Relaxed structures from a DFT study of V on Si's site at the Lomer edge dislocation in Si (Fd-3m)

They can include metastable forms and reference structures, such as a clean host or a free molecule. Learned potentials proposed many of the starting structures, and made any amorphous part.

The defect in the dipole's cell (Si559V, net moment 2.5 μB), relaxed in r2SCAN:
560
Lattice="19.118 -19.3038 -1.9265 19.1181 19.3038 1.9234 0 0 15.3992" pbc="T T T"
Si 19.205 -17.247 -0.001
Si 21.219 -15.864 -0.002
Si 17.401 -15.832 0.003
Si 15.894 -11.683 -0.002
Si 19.63 -11.737 -0.002
Si 23.469 -11.731 -0.002
Si 12.126 -11.56 -0.002
Si 25.447 -10.367 -0.002
Si 10.195 -10.294 0
Si 14.05 -10.295 -0.001
Si 17.782 -10.319 -0.002
Si 21.552 -10.342 -0.003
Si 8.271 -6.474 0
Si 12.111 -6.473 -0.001
Si 15.82 -6.309 -0.001
Si 19.525 -6.192 -0.002
Si 23.396 -6.161 -0.002
Si 31.281 -6.05 0.009
Si 27.345 -6.049 0.009
Si 10.192 -5.238 0
Si 6.49 -5.023 0
Si 13.894 -5.022 -0.001
Si 17.574 -4.812 -0.002
Si 21.39 -4.803 -0.003
Si 25.285 -4.733 -0.01
Si 33.341 -4.735 -0.01
Si 29.314 -4.628 0.002
Si 9.001 -1.243 0
Si 11.381 -1.244 0
Si 5.415 -0.763 0
Si 14.966 -0.762 -0.001
Si 1.55 -0.706 0
Si 18.835 -0.706 -0.001
Si 22.707 -0.662 -0.002
Si 35.919 -0.662 -0.004
Si 26.6 -0.525 -0.009
Si 32.029 -0.525 -0.01
Si 18.85 -18.592 1.922
Si 17.587 -14.48 1.926
Si 21.397 -14.494 1.923
Si 19.535 -13.102 1.925
Si 23.396 -13.133 1.923
Si 15.825 -12.995 1.923
Si 10.192 -9.014 1.924
Si 14.047 -9.011 1.924
Si 17.781 -8.983 1.923
Si 21.551 -8.951 1.923
Si 25.443 -8.94 1.929
Si 29.312 -8.922 1.922
Si 8.261 -7.748 1.925
Si 12.125 -7.747 1.925
Si 15.892 -7.622 1.924
Si 19.625 -7.56 1.923
Si 23.467 -7.566 1.922
Si 27.362 -7.491 1.925
Si 10.191 -3.993 1.925
Si 6.583 -3.721 1.925
Si 13.799 -3.721 1.924
Si 17.38 -3.456 1.923
Si 21.21 -3.431 1.921
Si 25.161 -3.339 1.917
Si 33.466 -3.341 1.917
Si 29.315 -3.113 1.897
Si 8.504 -2.477 1.924
Si 11.879 -2.476 1.925
Si 4.987 -2.097 1.925
Si 15.396 -2.095 1.924
Si 19.194 -2.049 1.924
Si 23.055 -2.017 1.921
Si 35.572 -2.018 1.919
Si 27.051 -1.886 1.906
Si 31.578 -1.887 1.905
Si 7.94 1.898 1.925
Si 12.443 1.898 1.925
Si 3.943 2.024 1.925
Si 16.443 2.023 1.925
Si 20.301 2.055 1.924
Si 24.087 2.11 1.933
Si 34.541 2.112 1.93
Si 27.629 2.468 1.914
Si 31.001 2.468 1.914
Si 10.191 3.115 1.925
Si 6.045 3.346 1.924
Si 14.339 3.345 1.925
Si 18.288 3.437 1.925
Si 22.11 3.469 1.931
Si 25.708 3.715 1.923
Si 32.923 3.716 1.921
Si 29.315 3.988 1.921
Si 8.258 7.487 1.924
Si 12.13 7.486 1.925
Si 16.036 7.57 1.925
Si 19.876 7.564 1.925
Si 23.612 7.619 1.923
Si 27.379 7.743 1.923
Si 10.194 8.931 1.923
Si 14.059 8.935 1.925
Si 17.954 8.958 1.924
Si 21.724 8.982 1.924
Si 25.457 9.008 1.924
Si 23.682 12.993 1.924
Si 16.111 13.14 1.924
Si 19.979 13.109 1.925
Si 18.116 14.498 1.923
Si 21.93 14.488 1.923
Si 19.201 -17.25 3.847
Si 21.215 -15.867 3.847
Si 17.391 -15.842 3.847
Si 15.893 -11.683 3.848
Si 19.631 -11.735 3.848
Si 23.467 -11.733 3.85
Si 12.125 -11.56 3.848
Si 10.195 -10.294 3.85
Si 14.05 -10.295 3.849
Si 17.782 -10.319 3.848
Si 21.552 -10.341 3.848
Si 8.271 -6.473 3.85
Si 12.111 -6.473 3.849
Si 15.822 -6.309 3.848
Si 19.528 -6.191 3.847
Si 23.397 -6.162 3.846
Si 27.352 -6.029 3.842
Si 31.274 -6.03 3.842
Si 10.192 -5.238 3.85
Si 6.489 -5.023 3.85
Si 13.895 -5.022 3.849
Si 17.576 -4.812 3.848
Si 21.394 -4.803 3.847
Si 25.288 -4.734 3.844
Si 33.338 -4.736 3.844
Si 29.314 -4.556 3.839
Si 9 -1.243 3.849
Si 11.381 -1.243 3.85
Si 5.412 -0.764 3.85
Si 14.97 -0.763 3.849
Si 1.542 -0.708 3.849
Si 18.842 -0.707 3.848
Si 22.72 -0.667 3.846
Si 35.906 -0.667 3.845
Si 26.663 -0.548 3.84
Si 31.966 -0.549 3.839
Si 7.545 0.548 3.849
Si 12.837 0.547 3.849
Si 3.604 0.67 3.849
Si 16.781 0.67 3.849
Si 20.658 0.711 3.848
Si 24.531 0.768 3.848
Si 34.099 0.768 3.846
Si 28.124 1.24 3.844
Si 30.507 1.24 3.844
Si 10.193 4.576 3.849
Si 6.171 4.744 3.849
Si 25.61 5.017 3.847
Si 33.016 5.019 3.845
Si 29.314 5.232 3.846
Si 8.231 6.04 3.849
Si 12.154 6.039 3.849
Si 23.684 6.306 3.849
Si 27.395 6.469 3.848
Si 31.234 6.47 3.847
Si 17.955 10.349 3.849
Si 21.724 10.318 3.849
Si 25.455 10.291 3.848
Si 16.039 11.735 3.848
Si 19.88 11.741 3.849
Si 23.613 11.68 3.849
Si 22.12 15.845 3.849
Si 18.295 15.87 3.847
Si 20.311 17.253 3.847
Si 25.444 -10.37 3.852
Si 14.215 4.742 3.85
Si 18.108 4.807 3.85
Si 21.92 4.82 3.854
Si 16.108 6.168 3.85
Si 19.972 6.198 3.852
Si 14.064 10.361 3.856
Si 12.145 11.811 3.852
Si 18.849 -18.592 5.773
Si 17.586 -14.482 5.768
Si 21.395 -14.497 5.771
Si 19.534 -13.104 5.77
Si 23.393 -13.137 5.772
Si 15.825 -12.996 5.773
Si 10.192 -9.014 5.774
Si 14.048 -9.011 5.773
Si 17.782 -8.983 5.772
Si 21.552 -8.951 5.772
Si 25.45 -8.929 5.772
Si 29.312 -8.92 5.772
Si 8.261 -7.748 5.775
Si 12.125 -7.747 5.774
Si 15.893 -7.622 5.773
Si 19.626 -7.559 5.772
Si 23.469 -7.564 5.772
Si 27.377 -7.473 5.772
Si 10.191 -3.993 5.774
Si 6.582 -3.721 5.775
Si 13.799 -3.721 5.774
Si 17.382 -3.456 5.772
Si 21.213 -3.432 5.772
Si 25.164 -3.34 5.772
Si 33.464 -3.342 5.772
Si 29.315 -3.11 5.771
Si 8.503 -2.476 5.774
Si 11.879 -2.477 5.775
Si 4.986 -2.097 5.774
Si 15.397 -2.095 5.774
Si 19.196 -2.05 5.774
Si 23.057 -2.017 5.773
Si 35.569 -2.019 5.771
Si 27.058 -1.89 5.772
Si 31.571 -1.891 5.771
Si 7.939 1.897 5.774
Si 12.444 1.897 5.774
Si 3.94 2.023 5.774
Si 16.445 2.022 5.774
Si 20.306 2.052 5.773
Si 24.104 2.096 5.774
Si 34.524 2.098 5.771
Si 27.628 2.471 5.771
Si 31.002 2.471 5.772
Si 10.191 3.114 5.774
Si 6.044 3.345 5.773
Si 14.34 3.344 5.774
Si 18.291 3.435 5.774
Si 22.12 3.459 5.775
Si 25.708 3.718 5.773
Si 32.923 3.718 5.771
Si 29.315 3.988 5.772
Si 8.258 7.487 5.775
Si 12.129 7.487 5.775
Si 16.038 7.568 5.777
Si 19.874 7.566 5.775
Si 23.613 7.619 5.774
Si 27.38 7.743 5.773
Si 10.194 8.933 5.774
Si 14.061 8.931 5.778
Si 17.953 8.959 5.775
Si 21.725 8.982 5.774
Si 25.458 9.008 5.773
Si 23.68 12.993 5.773
Si 16.11 13.138 5.773
Si 19.976 13.109 5.774
Si 18.112 14.499 5.773
Si 21.928 14.488 5.773
Si 19.205 -17.248 7.697
Si 21.218 -15.866 7.697
Si 17.4 -15.833 7.692
Si 15.893 -11.683 7.698
Si 19.63 -11.738 7.696
Si 23.467 -11.734 7.694
Si 12.125 -11.561 7.698
Si 25.444 -10.371 7.692
Si 10.195 -10.295 7.699
Si 14.05 -10.295 7.698
Si 17.782 -10.32 7.697
Si 21.551 -10.343 7.696
Si 8.271 -6.473 7.699
Si 12.111 -6.473 7.699
Si 15.822 -6.309 7.698
Si 19.528 -6.191 7.697
Si 23.397 -6.162 7.698
Si 27.352 -6.03 7.702
Si 31.274 -6.031 7.702
Si 10.192 -5.238 7.699
Si 6.489 -5.023 7.699
Si 13.895 -5.022 7.699
Si 17.576 -4.813 7.698
Si 21.394 -4.803 7.698
Si 25.288 -4.734 7.7
Si 33.338 -4.736 7.7
Si 29.313 -4.557 7.703
Si 9 -1.243 7.699
Si 11.381 -1.243 7.699
Si 5.411 -0.764 7.699
Si 14.97 -0.763 7.698
Si 1.542 -0.708 7.699
Si 18.842 -0.707 7.698
Si 22.72 -0.667 7.699
Si 35.906 -0.667 7.697
Si 26.663 -0.549 7.705
Si 31.966 -0.549 7.704
Si 7.545 0.548 7.699
Si 12.837 0.547 7.699
Si 3.604 0.67 7.699
Si 16.781 0.67 7.699
Si 20.658 0.711 7.699
Si 24.531 0.767 7.699
Si 34.099 0.768 7.696
Si 28.124 1.24 7.699
Si 30.507 1.24 7.7
Si 10.193 4.575 7.699
Si 6.17 4.743 7.698
Si 14.215 4.742 7.699
Si 18.11 4.804 7.699
Si 21.921 4.819 7.695
Si 25.61 5.017 7.699
Si 33.016 5.018 7.697
Si 29.313 5.232 7.698
Si 8.231 6.039 7.698
Si 12.154 6.038 7.699
Si 16.112 6.163 7.699
Si 19.973 6.198 7.697
Si 23.684 6.306 7.699
Si 27.395 6.469 7.697
Si 31.234 6.469 7.697
Si 17.954 10.349 7.699
Si 21.723 10.319 7.699
Si 25.455 10.292 7.698
Si 14.056 10.373 7.699
Si 16.037 11.737 7.699
Si 19.879 11.741 7.699
Si 23.612 11.68 7.698
Si 12.13 11.831 7.698
Si 22.118 15.845 7.698
Si 18.292 15.869 7.698
Si 20.308 17.252 7.698
Si 18.857 -18.591 9.622
Si 17.585 -14.483 9.621
Si 21.397 -14.495 9.621
Si 19.534 -13.104 9.622
Si 23.396 -13.134 9.621
Si 15.825 -12.996 9.623
Si 10.192 -9.015 9.624
Si 14.047 -9.012 9.623
Si 17.781 -8.983 9.622
Si 21.55 -8.952 9.621
Si 25.443 -8.94 9.615
Si 29.312 -8.922 9.622
Si 8.261 -7.748 9.624
Si 12.125 -7.748 9.624
Si 15.892 -7.622 9.623
Si 19.625 -7.56 9.622
Si 23.467 -7.567 9.622
Si 27.361 -7.491 9.619
Si 10.191 -3.993 9.624
Si 6.583 -3.721 9.624
Si 13.799 -3.721 9.623
Si 17.381 -3.456 9.622
Si 21.21 -3.431 9.623
Si 25.161 -3.339 9.626
Si 33.466 -3.341 9.627
Si 29.315 -3.116 9.644
Si 8.504 -2.476 9.624
Si 11.879 -2.476 9.624
Si 4.987 -2.096 9.624
Si 15.396 -2.095 9.623
Si 19.194 -2.049 9.624
Si 23.055 -2.017 9.625
Si 35.572 -2.018 9.623
Si 27.052 -1.887 9.639
Si 31.577 -1.887 9.638
Si 7.94 1.898 9.623
Si 12.443 1.897 9.624
Si 3.942 2.024 9.623
Si 16.443 2.023 9.623
Si 20.302 2.054 9.623
Si 24.088 2.109 9.614
Si 34.54 2.11 9.612
Si 27.629 2.468 9.629
Si 31 2.469 9.63
Si 10.191 3.114 9.623
Si 6.045 3.346 9.623
Si 14.339 3.344 9.624
Si 18.289 3.435 9.624
Si 22.111 3.468 9.619
Si 25.707 3.715 9.624
Si 32.923 3.716 9.622
Si 29.315 3.987 9.623
Si 8.258 7.487 9.622
Si 12.129 7.486 9.623
Si 16.038 7.567 9.621
Si 19.876 7.563 9.623
Si 23.612 7.619 9.623
Si 27.379 7.743 9.622
Si 10.193 8.933 9.624
Si 14.061 8.931 9.619
Si 17.955 8.957 9.623
Si 21.725 8.982 9.623
Si 25.457 9.007 9.623
Si 23.68 12.993 9.623
Si 16.11 13.139 9.624
Si 19.976 13.109 9.623
Si 18.112 14.499 9.624
Si 21.928 14.488 9.623
Si 19.205 -17.247 11.547
Si 21.219 -15.864 11.547
Si 17.397 -15.836 11.547
Si 15.894 -11.683 11.547
Si 19.63 -11.737 11.547
Si 23.469 -11.732 11.546
Si 12.126 -11.561 11.548
Si 25.446 -10.367 11.546
Si 10.195 -10.295 11.549
Si 14.05 -10.295 11.548
Si 17.782 -10.319 11.547
Si 21.552 -10.342 11.547
Si 8.271 -6.474 11.549
Si 12.111 -6.474 11.548
Si 15.82 -6.309 11.547
Si 19.525 -6.192 11.546
Si 23.396 -6.161 11.546
Si 27.347 -6.047 11.534
Si 31.28 -6.049 11.534
Si 10.192 -5.238 11.549
Si 6.49 -5.023 11.549
Si 13.894 -5.022 11.548
Si 17.574 -4.812 11.548
Si 21.39 -4.803 11.548
Si 29.313 -4.623 11.544
Si 9.001 -1.243 11.549
Si 11.381 -1.244 11.549
Si 5.415 -0.763 11.549
Si 14.966 -0.762 11.548
Si 1.55 -0.706 11.548
Si 18.835 -0.706 11.547
Si 22.707 -0.663 11.548
Si 35.918 -0.663 11.546
Si 7.546 0.548 11.549
Si 12.836 0.548 11.549
Si 3.609 0.671 11.549
Si 16.776 0.671 11.549
Si 20.651 0.712 11.548
Si 24.506 0.787 11.535
Si 34.124 0.788 11.532
Si 10.193 4.576 11.548
Si 6.171 4.744 11.548
Si 14.215 4.742 11.549
Si 18.108 4.807 11.548
Si 21.921 4.818 11.548
Si 25.609 5.016 11.549
Si 33.017 5.017 11.547
Si 29.313 5.233 11.547
Si 8.231 6.04 11.548
Si 12.154 6.039 11.548
Si 16.108 6.168 11.548
Si 19.973 6.197 11.549
Si 23.683 6.306 11.549
Si 27.394 6.468 11.547
Si 31.235 6.469 11.546
Si 17.955 10.348 11.548
Si 21.724 10.318 11.548
Si 25.455 10.291 11.547
Si 14.064 10.361 11.542
Si 16.039 11.735 11.549
Si 19.88 11.741 11.548
Si 23.613 11.68 11.548
Si 12.145 11.811 11.545
Si 22.12 15.845 11.548
Si 18.295 15.87 11.549
Si 20.311 17.253 11.548
Si 25.286 -4.734 11.554
Si 33.34 -4.736 11.555
Si 26.602 -0.526 11.554
Si 32.026 -0.527 11.553
Si 28.119 1.224 11.55
Si 30.511 1.223 11.551
Si 18.858 -18.591 13.473
Si 17.586 -14.482 13.473
Si 21.398 -14.494 13.472
Si 19.534 -13.104 13.472
Si 23.396 -13.133 13.472
Si 15.826 -12.996 13.472
Si 10.192 -9.015 13.473
Si 14.048 -9.011 13.473
Si 17.782 -8.983 13.472
Si 21.552 -8.951 13.472
Si 25.45 -8.933 13.471
Si 29.312 -8.922 13.472
Si 8.261 -7.748 13.474
Si 12.125 -7.748 13.474
Si 15.892 -7.622 13.473
Si 19.626 -7.559 13.472
Si 23.47 -7.564 13.472
Si 27.372 -7.482 13.471
Si 10.191 -3.993 13.474
Si 6.586 -3.722 13.474
Si 13.795 -3.722 13.473
Si 17.37 -3.457 13.472
Si 21.183 -3.433 13.472
Si 25.11 -3.321 13.472
Si 33.517 -3.323 13.472
V 29.315 -3.039 13.476
Si 8.505 -2.476 13.474
Si 11.877 -2.476 13.474
Si 4.993 -2.096 13.474
Si 15.39 -2.094 13.473
Si 19.179 -2.049 13.473
Si 23.02 -2.023 13.473
Si 35.606 -2.024 13.471
Si 26.962 -1.856 13.474
Si 31.667 -1.856 13.473
Si 7.94 1.898 13.473
Si 12.443 1.898 13.474
Si 3.943 2.024 13.474
Si 16.443 2.023 13.474
Si 20.301 2.055 13.473
Si 24.092 2.104 13.473
Si 34.536 2.106 13.471
Si 27.631 2.468 13.471
Si 30.999 2.468 13.472
Si 10.191 3.115 13.473
Si 6.046 3.346 13.473
Si 14.339 3.345 13.474
Si 18.288 3.437 13.474
Si 22.114 3.465 13.474
Si 25.708 3.714 13.473
Si 32.922 3.715 13.471
Si 29.315 3.988 13.472
Si 8.258 7.487 13.473
Si 12.129 7.486 13.473
Si 16.036 7.57 13.473
Si 19.876 7.564 13.474
Si 23.611 7.619 13.473
Si 27.379 7.742 13.472
Si 10.194 8.931 13.474
Si 14.059 8.935 13.473
Si 17.954 8.958 13.474
Si 21.724 8.982 13.473
Si 25.457 9.007 13.473
Si 23.682 12.993 13.473
Si 16.111 13.14 13.473
Si 19.979 13.109 13.473
Si 18.116 14.498 13.474
Si 21.93 14.488 13.473
Si 7.547 0.548 15.399
Si 12.836 0.548 15.399
Si 3.609 0.671 15.399
Si 16.776 0.671 15.399
Si 20.65 0.713 15.399
Si 24.505 0.788 15.413
Si 34.125 0.79 15.41
Si 28.119 1.223 15.392
Si 30.512 1.223 15.393
Si 10.193 4.576 15.399
Si 6.171 4.744 15.398
Si 14.215 4.743 15.399
Si 18.107 4.807 15.399
Si 21.921 4.818 15.4
Si 25.609 5.016 15.397
Si 33.017 5.018 15.395
Si 29.313 5.233 15.396
Si 8.231 6.04 15.398
Si 12.154 6.039 15.399
Si 16.108 6.168 15.399
Si 19.973 6.197 15.399
Si 23.683 6.306 15.398
Si 27.394 6.468 15.397
Si 31.235 6.469 15.397
Si 17.953 10.349 15.399
Si 21.723 10.319 15.398
Si 25.455 10.291 15.398
Si 14.057 10.369 15.398
Si 16.037 11.737 15.398
Si 19.879 11.741 15.398
Si 23.613 11.68 15.398
Si 12.135 11.821 15.398
Si 22.13 15.844 15.398
Si 18.322 15.869 15.398
Si 20.326 17.253 15.397
